Relaxed point defects in Bi3InO6 (R-3)

Each is one defect in a periodic cell, named by the atoms that it adds and removes. Nearby atoms may have rearranged, and its site needn't be the most stable one. Unless it was free, the lattice is the bulk crystal's, which may come from another functional.

One interstitial Ni atom (Bi18In6NiO36, charge +2, atomic moments summing to 1.9 μB), loosely relaxed in r2SCAN:
61
Lattice="5.1637 -8.9437 0 -5.1637 -8.9437 0 0 0 -10.749" pbc="T T T"
In -0.002 -0.008 -10.707
O -1.374 -13.227 -10.085
O 1.813 -12.452 -10.082
O -0.435 -10.089 -10.091
Bi 0.866 -8.262 -9.355
Bi -2.428 -5.567 -9.358
Bi 1.56 -4.055 -9.359
O 3.571 -8.79 -9.165
O -4.229 -7.654 -9.173
O 0.663 -1.461 -9.174
In -0.006 -11.922 -8.993
Bi -0.899 -15.37 -8.617
Bi 3.424 -10.989 -8.615
Bi -2.53 -9.423 -8.617
O -0.961 -7.371 -8.515
O 1.705 -6.086 -8.524
O -0.754 -4.425 -8.516
O 0.439 -13.715 -7.823
O -1.811 -11.437 -7.843
O 1.317 -10.61 -7.836
Ni -0.004 -0.01 -7.794
In 0.001 -5.96 -7.139
O -0.516 -16.227 -6.62
O 3.97 -10.24 -6.609
O -3.449 -9.358 -6.609
Bi -2.422 -11.501 -5.759
Bi 1.555 -10.05 -5.753
O 1.034 -4.59 -5.777
Bi 0.832 -14.208 -5.745
O 0.656 -7.53 -5.749
O -1.682 -5.744 -5.736
In 5.16 -8.943 -5.115
O -1.039 -13.278 -4.971
O 1.666 -12.157 -5.019
O -0.64 -10.362 -5.025
Bi -1.6 -7.813 -4.965
Bi 2.415 -6.424 -4.972
Bi -0.802 -3.64 -4.981
O 3.302 -8.501 -4.183
O -3.863 -7.551 -4.183
O 0.552 -1.825 -4.186
In -0.006 -11.915 -3.591
O -1.323 -7.322 -2.889
O 1.835 -6.45 -2.898
O -0.488 -4.134 -2.904
O 1.02 -10.512 -2.27
O 0.677 -13.478 -2.224
O -1.712 -11.729 -2.236
Bi 2.721 -8.503 -2.102
Bi -3.577 -7.06 -2.099
Bi 0.833 -2.34 -2.1
In 0.001 -5.958 -1.801
Bi -1.597 -13.794 -1.442
Bi 2.429 -12.368 -1.434
Bi -0.827 -9.585 -1.443
O -0.676 -16.322 -1.292
O 4.141 -10.344 -1.262
O -3.45 -9.124 -1.278
O 0.481 -7.764 -0.667
O -1.809 -5.461 -0.67
O 1.319 -4.61 -0.684

One interstitial Ni atom (Bi18In6NiO36, charge +4), loosely relaxed in r2SCAN:
61
Lattice="5.1637 -8.9437 0 -5.1637 -8.9437 0 0 0 -10.749" pbc="T T T"
In -0.055 -0.161 -10.657
O 1.971 -12.271 -10.053
O -1.342 -13.319 -10.044
O -0.426 -10.009 -10.015
O 3.143 -9.172 -9.763
O -4.306 -7.494 -9.548
Bi -2.486 -5.617 -9.373
Bi 0.879 -8.263 -9.339
Bi 1.649 -3.909 -9.344
In -0.019 -11.934 -9.001
Bi 3.375 -11.101 -8.831
Bi -2.617 -9.354 -8.765
O -1.075 -7.264 -8.602
O 1.618 -5.914 -8.589
O -0.898 -4.248 -8.579
O 0.359 -1.351 -8.579
Bi -0.827 -15.492 -8.501
O -1.879 -11.441 -7.962
O 0.399 -13.796 -7.927
O 1.376 -10.726 -7.918
In -0.044 -5.851 -7.219
O 3.78 -10.797 -6.748
Ni 0.323 -1.304 -6.75
O -3.193 -9.401 -6.582
O -0.504 -15.945 -6.372
Bi -2.343 -11.417 -5.785
Bi 1.563 -10.042 -5.797
O 0.605 -7.417 -5.801
O -1.682 -5.705 -5.814
O 1.017 -4.545 -5.796
Bi 0.845 -14.175 -5.731
O -0.561 -10.34 -4.999
Bi -1.521 -7.73 -4.982
Bi 2.322 -6.257 -5.009
Bi -0.888 -3.629 -4.957
In -0.111 -17.451 -4.889
O -0.95 -13.273 -4.852
O 0.431 -1.59 -4.875
O 1.79 -11.99 -4.82
O 3.05 -8.563 -4.277
O -3.876 -7.16 -4.16
In 0.08 -11.898 -3.521
O -1.347 -7.219 -2.889
O 1.831 -6.451 -2.846
O -0.521 -4.072 -2.8
O 0.768 -13.702 -2.175
O 0.939 -10.403 -2.207
Bi 2.547 -8.459 -2.177
O -1.592 -11.873 -2.106
Bi -3.593 -6.831 -2.059
Bi 1.061 -2.523 -1.859
In -0.004 -5.936 -1.79
O -0.427 -16.982 -1.737
Bi -1.493 -13.867 -1.383
Bi 2.734 -12.313 -1.436
Bi -0.874 -9.561 -1.349
O 1.408 -4.403 -0.808
O 0.483 -7.758 -0.658
O -1.81 -5.387 -0.688
O -0.692 -2.247 -0.488
O -3.304 -10.024 -0.29

One interstitial Ni atom (Bi18In6NiO36), loosely relaxed in r2SCAN:
61
Lattice="5.1637 -8.9437 0 -5.1637 -8.9437 0 0 0 -10.749" pbc="T T T"
In 5.146 -8.925 -10.718
O -1.342 -13.376 -10.058
O 1.766 -12.488 -10.132
O -0.545 -10.168 -10.119
O 0.784 -1.674 -9.576
O 3.432 -8.758 -9.367
O -4.172 -7.55 -9.389
Bi 0.855 -8.244 -9.299
Bi -2.463 -5.587 -9.318
Bi 1.578 -4.075 -9.298
In -0.04 -12 -9.005
Bi 3.423 -10.967 -8.829
Bi -2.619 -9.409 -8.761
O -0.709 -4.416 -8.582
Bi -0.843 -15.596 -8.505
O -1.026 -7.354 -8.485
O 1.65 -6.212 -8.507
O -1.827 -11.447 -7.897
O 1.316 -10.694 -7.932
O 0.472 -13.764 -7.825
In -0.023 -5.929 -7.141
Ni 0.36 -1.233 -6.888
O 3.808 -10.791 -6.725
O -3.15 -9.34 -6.632
O -0.54 -16.012 -6.377
Bi -2.468 -11.434 -5.819
Bi 1.572 -10.106 -5.844
O 1.05 -4.563 -5.793
Bi 0.813 -14.231 -5.727
O 0.624 -7.47 -5.698
O -1.655 -5.712 -5.729
O -0.571 -10.349 -5.053
In -0.012 -17.717 -4.991
O -1.018 -13.311 -4.918
O 1.715 -12.068 -4.937
Bi -1.545 -7.775 -4.949
Bi 2.397 -6.363 -4.936
Bi -0.777 -3.591 -4.935
O 3.231 -8.507 -4.166
O -3.842 -7.419 -4.141
O 0.586 -1.748 -4.052
In -0.021 -11.907 -3.6
O -1.32 -7.243 -2.874
O 1.841 -6.395 -2.846
O -0.449 -4.12 -2.816
O 0.709 -13.494 -2.258
O -1.693 -11.715 -2.193
O 1.014 -10.566 -2.206
Bi 2.696 -8.511 -2.074
Bi -3.539 -7 -2.045
Bi 0.841 -2.314 -2.007
In 0.008 -5.944 -1.74
Bi 2.421 -12.374 -1.461
O -0.7 -16.307 -1.357
Bi -1.608 -13.832 -1.417
Bi -0.844 -9.619 -1.426
O 4.101 -10.275 -1.328
O -3.442 -9.097 -1.315
O 0.475 -7.76 -0.607
O -1.839 -5.506 -0.639
O 1.367 -4.663 -0.609

One interstitial Ni atom (Bi18In6NiO36, charge +1, atomic moments summing to 1 μB), loosely relaxed in r2SCAN:
61
Lattice="5.1637 -8.9437 0 -5.1637 -8.9437 0 0 0 -10.749" pbc="T T T"
In -5.087 -8.99 -10.725
O -1.422 -13.231 -10.068
O 1.785 -12.477 -10.091
O -0.504 -10.154 -10.041
O -3.851 -10.659 -9.891
Bi -2.457 -5.615 -9.362
Bi 1.64 -3.942 -9.365
Bi 0.898 -8.195 -9.315
O 3.607 -8.86 -9.201
O -4.207 -7.907 -9.058
In -0.028 -11.992 -8.964
Bi 3.361 -11.072 -8.621
Bi -2.507 -9.479 -8.606
O -0.914 -7.252 -8.572
Bi -0.923 -15.528 -8.538
O 1.783 -6.237 -8.457
O -0.915 -4.399 -8.459
O 0.471 -13.791 -7.851
O -1.878 -11.586 -7.809
O 1.332 -10.769 -7.799
Ni -0.077 -0.254 -7.786
In 0.041 -5.868 -7.153
O 3.887 -10.327 -6.581
O -3.615 -9.593 -6.642
O -0.658 -15.942 -6.391
O 1.043 -4.407 -5.882
O -1.657 -5.737 -5.764
Bi 0.79 -14.225 -5.738
Bi -2.511 -11.521 -5.729
Bi 1.543 -10.038 -5.746
O 0.625 -7.432 -5.695
In 5.115 -8.898 -5.179
O -0.61 -10.341 -5.04
Bi -1.533 -7.767 -4.99
Bi -0.855 -3.571 -4.984
O -1.031 -13.276 -4.905
O 1.73 -12.028 -4.892
Bi 2.443 -6.394 -4.932
O -3.9 -7.468 -4.286
O 3.281 -8.419 -4.173
O 0.437 -1.77 -4.18
In -0.005 -11.866 -3.579
O -1.317 -7.259 -2.923
O -0.479 -4.119 -2.911
O 1.884 -6.406 -2.815
O 0.678 -13.435 -2.222
O -1.691 -11.672 -2.199
O 0.985 -10.472 -2.202
Bi -3.579 -7.007 -2.202
Bi 2.715 -8.472 -2.05
Bi 0.828 -2.31 -2.097
In 0.014 -5.922 -1.779
O -3.505 -9.049 -1.498
Bi -1.617 -13.784 -1.44
Bi 2.434 -12.364 -1.431
Bi -0.859 -9.622 -1.367
O -0.689 -16.289 -1.226
O 4.143 -10.335 -1.245
O -1.79 -5.429 -0.668
O 1.352 -4.547 -0.687
O 0.548 -7.717 -0.623

One interstitial Ni atom (Bi18In6NiO36, charge +3, atomic moments summing to 2.8 μB), loosely relaxed in r2SCAN:
61
Lattice="5.1637 -8.9437 0 -5.1637 -8.9437 0 0 0 -10.749" pbc="T T T"
In -5.146 -8.936 -10.709
O -1.347 -13.297 -10.066
O 1.841 -12.443 -10.065
O -0.459 -10.082 -10.084
Bi 0.868 -8.252 -9.376
Bi -2.422 -5.573 -9.368
Bi 1.545 -4.042 -9.374
O -4.256 -7.609 -9.163
O 0.691 -1.426 -9.168
O 3.639 -8.788 -9.089
In 0.008 -11.925 -9.009
Bi -0.927 -15.335 -8.63
Bi 3.443 -11.007 -8.597
Bi -2.489 -9.44 -8.621
O -0.932 -7.357 -8.537
O 1.71 -6.067 -8.529
O -0.736 -4.404 -8.53
O 0.397 -13.731 -7.826
O -1.786 -11.417 -7.844
O 1.348 -10.639 -7.842
Ni -5.131 -8.909 -7.781
In -0.001 -5.952 -7.137
O -0.5 -16.259 -6.657
O 4 -10.242 -6.607
O -3.518 -9.342 -6.649
Bi -2.397 -11.544 -5.752
Bi 1.542 -10.058 -5.753
O -1.714 -5.746 -5.771
O 1.033 -4.602 -5.762
Bi 0.845 -14.205 -5.746
O 0.632 -7.529 -5.744
In 5.142 -8.96 -5.084
O -1.046 -13.262 -4.98
O 1.662 -12.168 -5.02
O -0.642 -10.365 -5.02
Bi -1.616 -7.814 -4.984
Bi 2.394 -6.439 -4.961
Bi -0.796 -3.631 -4.969
O 3.274 -8.522 -4.183
O -3.888 -7.532 -4.21
O 0.546 -1.84 -4.177
In -0.001 -11.915 -3.578
O -1.334 -7.319 -2.915
O 1.826 -6.459 -2.895
O -0.498 -4.124 -2.888
O 1.024 -10.512 -2.263
O 0.673 -13.481 -2.218
O -1.705 -11.731 -2.216
Bi 2.708 -8.513 -2.095
Bi -3.579 -7.047 -2.117
Bi 0.832 -2.345 -2.085
In -0.01 -5.959 -1.809
Bi -1.592 -13.815 -1.452
Bi -0.841 -9.586 -1.456
Bi 2.436 -12.363 -1.434
O -0.689 -16.317 -1.278
O -3.442 -9.109 -1.283
O 4.145 -10.35 -1.225
O 0.476 -7.762 -0.676
O -1.83 -5.483 -0.68
O 1.313 -4.603 -0.687

One interstitial Fe atom (Bi18FeIn6O36, charge +2, atomic moments summing to 3.9 μB), loosely relaxed in r2SCAN:
61
Lattice="5.1637 -8.9437 0 -5.1637 -8.9437 0 0 0 -10.749" pbc="T T T"
In -5.11 -8.918 -10.69
O 1.758 -12.367 -10.178
O -1.24 -13.465 -10.107
O -0.765 -10.177 -10.018
O 3.375 -8.693 -9.493
Bi 1.668 -4.149 -9.467
O -4.104 -7.518 -9.38
Bi -2.43 -5.587 -9.367
Bi 0.887 -8.138 -9.322
O 0.873 -1.523 -9.229
Bi 3.231 -10.897 -9.088
In -0.078 -11.996 -8.982
O -0.646 -4.218 -8.71
Bi -0.801 -15.549 -8.57
O -0.974 -7.146 -8.598
O 1.674 -6.144 -8.571
Bi -2.55 -9.382 -8.487
O 1.334 -10.737 -7.932
O 0.448 -13.78 -7.821
O -1.773 -11.428 -7.713
Fe 0.268 -2.287 -7.495
In -0.02 -5.732 -7.194
O -3.655 -9.775 -6.567
O 3.932 -10.488 -6.464
O -0.554 -16.046 -6.408
O 0.82 -3.88 -6.36
Bi 1.593 -10.053 -5.884
O -1.716 -5.724 -5.859
O 0.649 -7.278 -5.796
Bi 0.815 -14.308 -5.744
Bi -2.354 -11.533 -5.649
In 5.099 -8.952 -5.284
Bi -1.527 -7.749 -5.052
O -0.529 -10.332 -5.002
O -0.957 -13.283 -4.917
O 1.801 -11.976 -4.896
Bi 2.489 -6.493 -4.948
Bi -1.005 -3.495 -4.874
O 3.206 -8.422 -4.298
O -3.832 -7.602 -4.32
O 0.116 -1.716 -3.978
In 0.068 -11.88 -3.575
O -1.316 -7.282 -2.993
O 1.845 -6.563 -2.865
O -0.431 -4.187 -2.836
O 0.701 -13.549 -2.292
O -1.616 -11.73 -2.162
Bi -3.557 -7.117 -2.208
O 1.025 -10.591 -2.109
Bi 2.644 -8.488 -2.087
Bi 0.788 -2.41 -2.035
In -0.006 -6.016 -1.788
Bi -1.493 -13.881 -1.489
Bi 2.447 -12.423 -1.49
O -0.692 -16.375 -1.389
Bi -0.906 -9.715 -1.37
O -3.468 -9.16 -1.332
O -0.949 -1.672 -0.873
O 0.666 -7.788 -0.668
O -1.877 -5.59 -0.694
O 1.38 -4.701 -0.732

One interstitial Fe atom (Bi18FeIn6O36, charge +4, atomic moments summing to 1.9 μB), loosely relaxed in r2SCAN:
61
Lattice="5.1637 -8.9437 0 -5.1637 -8.9437 0 0 0 -10.749" pbc="T T T"
In 5.093 -8.983 -10.645
O -1.379 -13.178 -10.151
O 1.831 -12.513 -10.076
O -0.4 -10.06 -10.126
Bi 0.913 -8.38 -9.371
Bi -2.442 -5.587 -9.415
Bi 1.576 -4.027 -9.422
In -0.009 -11.907 -9.017
O -4.262 -7.759 -9.03
O 3.657 -8.743 -8.895
O 0.591 -1.391 -8.9
Bi 3.483 -11.113 -8.839
Bi -0.973 -15.311 -8.657
Bi -2.47 -9.382 -8.59
O -0.74 -4.492 -8.649
O -0.867 -7.479 -8.497
O 1.807 -5.971 -8.484
O 1.21 -10.435 -7.956
O 0.464 -13.698 -7.869
O -1.833 -11.455 -7.874
Fe -0.002 -17.857 -7.714
In 0.032 -5.966 -7.18
O -0.543 -16.302 -6.711
O -3.51 -9.092 -6.667
O 4.263 -10.08 -6.633
Bi 1.469 -10.019 -5.853
Bi 0.911 -14.13 -5.8
Bi -2.384 -11.621 -5.782
O 0.701 -7.557 -5.799
O -1.667 -5.727 -5.786
O 1.055 -4.577 -5.815
O -1.033 -13.23 -5.052
O 1.648 -12.16 -5.094
O -0.606 -10.348 -5.086
In -5.129 -8.958 -4.994
Bi -1.648 -7.785 -4.997
Bi 2.453 -6.498 -5.027
Bi -0.724 -3.608 -4.995
O 3.313 -8.463 -4.185
O -3.842 -7.521 -4.172
O 0.636 -1.864 -4.139
In -0.012 -11.895 -3.62
O -0.385 -4.153 -2.951
O -1.403 -7.327 -2.878
O 1.787 -6.556 -2.938
O -1.948 -11.811 -2.398
O 0.922 -10.498 -2.286
O 0.6 -13.41 -2.204
Bi 2.584 -8.433 -2.124
Bi -3.585 -7.058 -2.086
Bi 1.026 -2.467 -2.086
In -0.029 -5.965 -1.827
Bi -1.56 -13.859 -1.47
Bi -0.834 -9.524 -1.458
Bi 2.471 -12.329 -1.419
O -3.587 -9.135 -1.256
O -0.826 -16.363 -1.158
O 0.489 -7.821 -0.767
O -1.855 -5.448 -0.737
O 1.329 -4.643 -0.743
O 3.86 -10.708 -0.277

One interstitial Fe atom (Bi18FeIn6O36, atomic moments summing to 3.8 μB), loosely relaxed in r2SCAN:
61
Lattice="5.1637 -8.9437 0 -5.1637 -8.9437 0 0 0 -10.749" pbc="T T T"
In -4.942 -8.786 -10.703
O 1.638 -12.531 -10.2
O -1.261 -13.327 -10.076
O -0.738 -10.017 -9.943
Bi 2.847 -10.53 -9.577
O 3.678 -8.374 -9.491
O -3.996 -7.205 -9.514
O -4.178 -10.317 -9.404
Bi 0.768 -8.268 -9.364
Bi 1.715 -4.057 -9.383
Bi -2.52 -5.569 -9.291
In -0.066 -11.958 -8.913
O -0.943 -7.103 -8.554
Bi -0.849 -15.468 -8.486
O 1.836 -6.001 -8.416
Bi -2.549 -9.469 -8.347
O -0.357 -4.045 -8.167
O 1.245 -10.535 -7.927
Fe -0.297 -2.156 -7.846
O 0.657 -13.657 -7.743
O -1.837 -11.507 -7.743
In 0.095 -5.868 -7.112
O -3.881 -10.054 -6.675
O -0.411 -16.115 -6.434
O 3.789 -10.267 -6.403
Bi 1.72 -10.1 -5.836
O 0.719 -7.514 -5.778
Bi 0.882 -14.27 -5.698
O -1.578 -5.74 -5.671
Bi -2.533 -11.614 -5.592
O 1.106 -4.657 -5.553
In -0.037 -0.071 -5.263
O 1.719 -12.117 -4.952
Bi -1.432 -7.928 -5.047
O -0.972 -13.346 -4.935
Bi 2.474 -6.457 -4.914
Bi -0.828 -3.708 -4.919
O -0.85 -10.305 -4.837
O -3.756 -7.748 -4.323
O 3.277 -8.627 -4.152
O 0.575 -1.859 -4.076
In -0.012 -11.883 -3.608
O -1.159 -7.495 -2.989
O 1.897 -6.454 -2.846
O -0.556 -4.203 -2.832
O 0.723 -13.564 -2.376
Bi -3.556 -7.115 -2.294
O -1.754 -11.858 -2.241
O 1.013 -10.574 -2.223
Bi 2.79 -8.607 -2.065
Bi 0.868 -2.34 -2.034
In -0.004 -6.022 -1.799
O -0.522 -16.386 -1.552
Bi 2.401 -12.533 -1.521
Bi -1.597 -13.895 -1.448
Bi -0.854 -9.608 -1.423
O -3.388 -9.155 -1.427
O 4.215 -10.277 -1.173
O 0.352 -7.823 -0.672
O -1.872 -5.539 -0.66
O 1.392 -4.818 -0.656

One interstitial Fe atom (Bi18FeIn6O36, charge -2, atomic moments summing to 3.8 μB), loosely relaxed in r2SCAN:
61
Lattice="5.1637 -8.9437 0 -5.1637 -8.9437 0 0 0 -10.749" pbc="T T T"
In -4.984 -8.865 -10.664
O 1.637 -12.499 -10.2
O -1.264 -13.315 -10.135
O -0.632 -10.039 -10.091
Bi 2.872 -10.579 -9.492
Bi 0.834 -8.375 -9.453
O 3.613 -8.394 -9.474
O -3.96 -7.344 -9.461
Bi 1.735 -3.981 -9.37
Bi -2.418 -5.582 -9.274
O 0.786 -1.389 -9.179
In -0.083 -11.947 -8.932
O -0.942 -7.164 -8.59
Bi -0.824 -15.462 -8.522
Bi -2.59 -9.346 -8.481
O -0.494 -4.262 -8.374
O 1.966 -5.853 -8.285
O -1.908 -11.458 -7.963
O 1.185 -10.484 -7.908
O 0.531 -13.621 -7.714
Fe -0.358 -2.443 -7.652
In 0.133 -5.967 -7.134
O -0.464 -16.086 -6.466
O 3.935 -10.186 -6.512
O -3.279 -9.344 -6.403
Bi -3.082 -11.609 -5.916
O 0.732 -7.626 -5.861
Bi 1.649 -10.009 -5.774
O -1.593 -5.739 -5.808
Bi 0.875 -14.3 -5.685
O 1.037 -4.842 -5.413
In 0.003 -17.878 -5.298
O 1.582 -12.133 -5.024
Bi -1.463 -8.001 -5.03
Bi -0.925 -3.747 -4.988
Bi 2.52 -6.437 -4.922
O -0.979 -13.614 -4.742
O -0.408 -10.029 -4.689
O -3.819 -7.663 -4.2
O 0.571 -1.845 -4.181
O 3.332 -8.672 -4.134
In -0.18 -11.906 -3.72
O -1.261 -7.369 -2.937
O -0.443 -4.181 -2.85
O 1.913 -6.536 -2.841
O 0.686 -13.56 -2.344
O -1.752 -11.812 -2.204
O 1.01 -10.707 -2.189
Bi -3.516 -7.097 -2.175
Bi 2.799 -8.588 -2.068
Bi 0.85 -2.421 -2.113
In 0.014 -6.003 -1.787
O -0.566 -16.409 -1.462
Bi -1.573 -13.89 -1.475
Bi 2.318 -12.454 -1.54
Bi -0.836 -9.623 -1.505
O -3.351 -9.152 -1.313
O 4.237 -10.365 -1.133
O 0.45 -7.846 -0.75
O 1.408 -4.743 -0.703
O -1.802 -5.548 -0.596

One interstitial Fe atom (Bi18FeIn6O36, charge -4, atomic moments summing to 2.1 μB), loosely relaxed in r2SCAN:
61
Lattice="5.1637 -8.9437 0 -5.1637 -8.9437 0 0 0 -10.749" pbc="T T T"
In -4.988 -8.866 -10.711
O -1.178 -13.464 -10.13
O 1.637 -12.552 -10.082
O -0.583 -10.123 -10.122
O 3.583 -8.516 -9.478
O -4.101 -7.278 -9.46
O -0.662 -3.866 -9.542
Bi 1.547 -3.98 -9.394
O 0.818 -1.468 -9.357
Bi -2.377 -5.471 -9.281
Bi 3.067 -10.813 -9.2
Bi 0.845 -8.087 -9.248
In -0.11 -11.967 -8.958
Bi -0.826 -15.489 -8.576
O 1.646 -6.085 -8.574
Bi -2.604 -9.41 -8.545
O -0.957 -7.157 -8.476
O -1.867 -11.381 -7.979
O 1.191 -10.53 -7.926
O 0.403 -13.673 -7.684
Fe -0.386 -2.89 -7.497
In -0.017 -5.653 -7.008
O -0.421 -16.152 -6.487
O -3.322 -9.415 -6.488
O 3.981 -10.389 -6.435
Bi -3.133 -11.695 -5.96
O 0.627 -7.462 -5.871
Bi 1.615 -9.973 -5.816
Bi 0.811 -14.381 -5.668
O -1.8 -5.842 -5.601
In 0.005 -0.044 -5.325
O 1.583 -12.091 -5.148
O 1.054 -4.786 -5.095
Bi -1.495 -7.961 -5.01
Bi -1.154 -3.638 -5.046
Bi 2.439 -6.399 -4.867
O -0.314 -10.078 -4.706
O -0.979 -13.638 -4.597
O 0.613 -1.891 -4.276
O -3.834 -7.718 -4.2
O 3.333 -8.734 -4.127
In -0.043 -11.906 -3.669
O -1.236 -7.315 -2.935
O 1.877 -6.6 -2.82
O -0.513 -4.101 -2.606
O 0.893 -13.464 -2.362
O 1.169 -10.635 -2.182
Bi -3.453 -7.041 -2.163
Bi 0.88 -2.466 -2.198
O -1.55 -11.735 -2.109
Bi 2.826 -8.62 -2.064
In 0.03 -5.974 -1.748
Bi -1.494 -13.871 -1.459
O -0.563 -16.348 -1.431
Bi 2.48 -12.375 -1.409
O 4.382 -10.257 -1.392
Bi -0.776 -9.621 -1.428
O -3.204 -9.027 -1.204
O 1.526 -4.693 -0.773
O 0.461 -7.71 -0.566
O -1.915 -5.686 -0.632

One interstitial Fe atom (Bi18FeIn6O36, charge -3, atomic moments summing to 1.3 μB), loosely relaxed in r2SCAN:
61
Lattice="5.1637 -8.9437 0 -5.1637 -8.9437 0 0 0 -10.749" pbc="T T T"
O -0.615 -10.051 -10.162
O -1.277 -13.329 -10.078
O 1.595 -12.639 -10.058
O -4.092 -10.331 -9.621
O 3.722 -8.507 -9.611
Bi 3.107 -10.687 -9.453
Bi 0.879 -8.525 -9.458
O -3.965 -7.243 -9.469
Bi 1.706 -3.953 -9.358
Bi -2.432 -5.664 -9.277
In -0.082 -11.955 -8.891
O -0.801 -7.205 -8.686
Bi -0.887 -15.466 -8.556
Bi -2.516 -9.435 -8.519
O -0.407 -4.254 -8.22
O 2.069 -5.711 -8.057
O -2.004 -11.515 -8.021
O 0.358 -13.692 -7.682
O 0.682 -10.3 -7.737
Fe -0.638 -2.717 -7.251
In 0.155 -6.047 -7.147
O -0.484 -16.11 -6.491
O 3.929 -10.181 -6.455
O -3.371 -9.486 -6.458
O -1.74 -5.889 -6.035
Bi -3.3 -11.694 -5.904
Bi 1.467 -9.994 -5.774
O 0.674 -7.684 -5.847
Bi 0.759 -14.35 -5.679
In 0.002 -17.879 -5.285
O 0.826 -4.897 -5.326
O 1.448 -12.16 -5.155
Bi -1.547 -8.058 -5.079
Bi 2.473 -6.41 -4.921
Bi -1.229 -4.019 -4.943
O -0.516 -10.114 -4.679
O -1.028 -13.666 -4.609
O -3.752 -7.713 -4.247
O 0.628 -1.851 -4.202
O 3.394 -8.493 -4.135
In -0.103 -11.932 -3.643
O -1.194 -7.264 -3.055
O 1.931 -6.451 -2.858
O -0.415 -4.08 -2.621
O 1.173 -10.616 -2.282
Bi -3.389 -6.892 -2.259
O 0.75 -13.398 -2.235
O -1.692 -11.776 -2.19
Bi 0.897 -2.43 -2.163
Bi 2.899 -8.52 -2.071
In 0.059 -5.995 -1.75
Bi -0.828 -9.546 -1.579
O -0.471 -16.228 -1.485
O 4.44 -10.093 -1.499
Bi -1.535 -13.891 -1.445
Bi 2.386 -12.278 -1.358
O -3.092 -8.818 -1.304
O 0.459 -7.891 -0.77
O -1.811 -5.642 -0.583
O 1.496 -4.922 -0.608
In -4.845 -8.751 -0.055

One interstitial Fe atom (Bi18FeIn6O36, charge -1, atomic moments summing to 4.6 μB), loosely relaxed in r2SCAN:
61
Lattice="5.1637 -8.9437 0 -5.1637 -8.9437 0 0 0 -10.749" pbc="T T T"
O 1.522 -12.702 -10.141
O -1.315 -13.377 -10.036
O -0.748 -10.055 -9.958
Bi 2.874 -10.63 -9.777
O 3.662 -8.385 -9.606
O -4.04 -7.185 -9.462
O -4.216 -10.31 -9.444
Bi 1.672 -4.09 -9.357
Bi 0.795 -8.279 -9.294
Bi -2.542 -5.533 -9.28
In -0.081 -11.992 -8.902
Bi -0.858 -15.519 -8.492
O -0.956 -7.219 -8.454
O 1.737 -6.064 -8.461
Bi -2.547 -9.476 -8.385
O -0.463 -4.048 -8.141
O 1.21 -10.589 -7.931
Fe -0.306 -2.132 -7.94
O 0.621 -13.725 -7.703
O -1.834 -11.504 -7.746
In 0.044 -5.873 -7.095
O -3.882 -10.085 -6.721
O -0.437 -16.188 -6.426
O 3.823 -10.446 -6.338
Bi 1.71 -10.156 -5.898
O 0.724 -7.505 -5.766
Bi 0.859 -14.295 -5.664
Bi -2.544 -11.628 -5.607
O -1.612 -5.74 -5.648
O 1.075 -4.614 -5.6
In -0.026 -0.125 -5.272
O 1.642 -12.161 -5.012
Bi -1.429 -7.951 -5.045
O -0.99 -13.367 -4.889
O -0.838 -10.298 -4.858
Bi 2.474 -6.469 -4.908
Bi -0.846 -3.704 -4.867
O -3.708 -7.853 -4.318
O 3.318 -8.582 -4.161
O 0.648 -1.906 -4.115
In -0.012 -11.853 -3.59
O -1.128 -7.458 -2.995
O 1.881 -6.442 -2.845
O -0.382 -4.143 -2.769
O 1.086 -10.479 -2.313
Bi -3.495 -7.018 -2.334
O 0.573 -13.441 -2.209
O -1.763 -11.803 -2.239
Bi 2.819 -8.578 -2.076
Bi 0.933 -2.395 -2.041
In 0.013 -6.01 -1.751
O -0.467 -16.269 -1.567
Bi 2.464 -12.459 -1.498
Bi -1.527 -13.881 -1.436
Bi -0.834 -9.561 -1.4
O 4.335 -10.137 -1.342
O -3.229 -8.941 -1.338
O -1.895 -5.555 -0.655
O 0.339 -7.79 -0.597
O 1.3 -4.699 -0.624
In -4.902 -8.726 -0.011

One interstitial Fe atom (Bi18FeIn6O36, charge +1, atomic moments summing to 3 μB), loosely relaxed in r2SCAN:
61
Lattice="5.1637 -8.9437 0 -5.1637 -8.9437 0 0 0 -10.749" pbc="T T T"
In -5.003 -8.826 -10.722
O -1.249 -13.445 -10.089
O 1.676 -12.566 -10.148
O -0.754 -10.164 -9.982
O 3.583 -8.481 -9.484
O -4.093 -7.219 -9.535
Bi 1.701 -4.092 -9.455
O -4.234 -10.402 -9.4
Bi 2.943 -10.636 -9.315
Bi 0.781 -8.094 -9.324
Bi -2.548 -5.596 -9.312
In -0.076 -12.009 -8.939
O 1.668 -6.105 -8.577
Bi -0.824 -15.497 -8.507
O -0.968 -7.154 -8.498
Bi -2.545 -9.546 -8.41
O -0.386 -4.008 -8.292
O 1.273 -10.627 -7.905
O 0.61 -13.734 -7.777
O -1.823 -11.535 -7.724
Fe -0.195 -2.167 -7.714
In 0.048 -5.796 -7.123
O -3.828 -10.041 -6.669
O 3.811 -10.216 -6.47
O -0.328 -16.101 -6.443
Bi 1.69 -10.053 -5.798
O 0.689 -7.449 -5.793
Bi 0.879 -14.31 -5.693
O -1.609 -5.715 -5.716
Bi -2.466 -11.606 -5.578
O 1.139 -4.596 -5.642
In 5.138 -8.986 -5.261
Bi -1.444 -7.862 -5.052
O -0.954 -13.34 -4.904
O 1.81 -12.035 -4.881
O -0.697 -10.318 -4.899
Bi 2.446 -6.422 -4.931
Bi -0.846 -3.641 -4.913
O -3.774 -7.677 -4.315
O 3.259 -8.618 -4.189
O 0.525 -1.832 -4.1
In 0.045 -11.879 -3.588
O -1.21 -7.399 -3.006
O 1.873 -6.454 -2.871
O -0.56 -4.171 -2.843
O 0.734 -13.555 -2.328
Bi -3.53 -7.106 -2.256
O -1.677 -11.791 -2.2
O 1.032 -10.595 -2.123
Bi 2.774 -8.58 -2.098
Bi 0.844 -2.334 -2.051
In -0.014 -6.011 -1.809
O -0.566 -16.367 -1.526
Bi -1.549 -13.893 -1.488
Bi 2.426 -12.49 -1.482
Bi -0.867 -9.667 -1.37
O -3.402 -9.156 -1.393
O 4.203 -10.296 -1.195
O 1.375 -4.743 -0.719
O 0.387 -7.777 -0.626
O -1.874 -5.556 -0.647
